Relaxed structures: CdS0.8125Se0.1875/CdS on InP(001)

Each layer is strained to the substrate's lattice, and an alloy is one quasirandom cell.

A superlattice of the two layers (Cd48S44Se4), relaxed in r2SCAN:
96
Lattice="8.3226 0 0 0 8.3226 0 0 0 35.3268" pbc="T T T"
Cd 0 0.012 0.735
Cd 0 4.15 0.735
Cd 4.161 0.001 0.787
Cd 4.161 4.16 0.787
S 2.067 0.017 2.221
S 6.256 0.017 2.221
S 2.067 4.145 2.221
S 6.256 4.144 2.221
Cd 2.086 2.081 3.713
Cd 6.237 2.081 3.713
Cd 2.029 6.242 3.652
Cd 6.293 6.242 3.652
S 0 2.081 5.167
S 4.161 2.081 5.189
S 0 6.242 5.171
Se 4.161 6.242 5.19
Cd 0 0.002 6.626
Cd 0 4.16 6.626
Cd 4.161 0.056 6.726
Cd 4.161 4.105 6.726
S 2.047 0.007 8.136
S 6.276 0.007 8.136
S 2.047 4.154 8.136
S 6.276 4.154 8.136
Cd 2.016 2.081 9.605
Cd 6.307 2.081 9.605
Cd 2.021 6.242 9.593
Cd 6.302 6.242 9.593
S 0 2.081 11.134
Se 4.161 2.081 11.127
S 0 6.242 11.135
Se 4.161 6.242 11.127
Cd 0 0.006 12.597
Cd 0 4.156 12.597
Cd 4.161 0 12.732
Cd 4.161 4.162 12.732
S 2.04 0.018 14.124
S 6.283 0.018 14.124
S 2.04 4.144 14.124
S 6.283 4.144 14.124
Cd 1.998 6.242 15.549
Cd 6.325 6.242 15.549
Cd 2.067 2.081 15.619
Cd 6.257 2.081 15.619
Se 4.161 6.242 17.049
S 0 2.081 17.097
S 4.162 2.081 17.063
S 0 6.242 17.106
Cd 0 0.005 18.564
Cd 4.161 0.049 18.588
Cd 4.161 4.112 18.588
Cd 0 4.157 18.564
S 2.073 0.01 20.035
S 6.249 0.01 20.035
S 2.073 4.151 20.035
S 6.249 4.151 20.035
Cd 2.074 2.081 21.505
Cd 6.249 2.081 21.505
Cd 2.081 6.242 21.482
Cd 6.241 6.242 21.482
S 0 6.242 22.944
S 4.161 6.242 22.943
S 0 2.081 22.967
S 4.161 2.081 22.953
Cd 0 4.167 24.413
Cd 4.161 4.164 24.408
Cd 0 8.317 24.413
Cd 4.161 8.32 24.408
S 2.082 4.163 25.869
S 6.241 4.163 25.869
S 2.082 8.321 25.869
S 6.241 8.321 25.869
Cd 2.08 2.081 27.328
Cd 6.242 2.081 27.328
Cd 2.08 6.242 27.331
Cd 6.242 6.242 27.331
S 0 2.081 28.79
S 4.161 2.081 28.787
S 0 6.242 28.79
S 4.161 6.242 28.787
Cd 4.161 -0.001 30.247
Cd 4.161 4.162 30.247
Cd 0 0 30.251
Cd 0 4.161 30.251
S 2.083 4.164 31.708
S 6.24 4.164 31.708
S 2.083 8.32 31.708
S 6.24 8.32 31.708
Cd 2.098 2.081 33.165
Cd 6.224 2.081 33.165
Cd 2.093 6.242 33.174
Cd 6.23 6.242 33.174
S 0 2.081 34.601
S 4.161 2.081 34.642
S 0 6.242 34.625
S 4.161 6.242 34.648
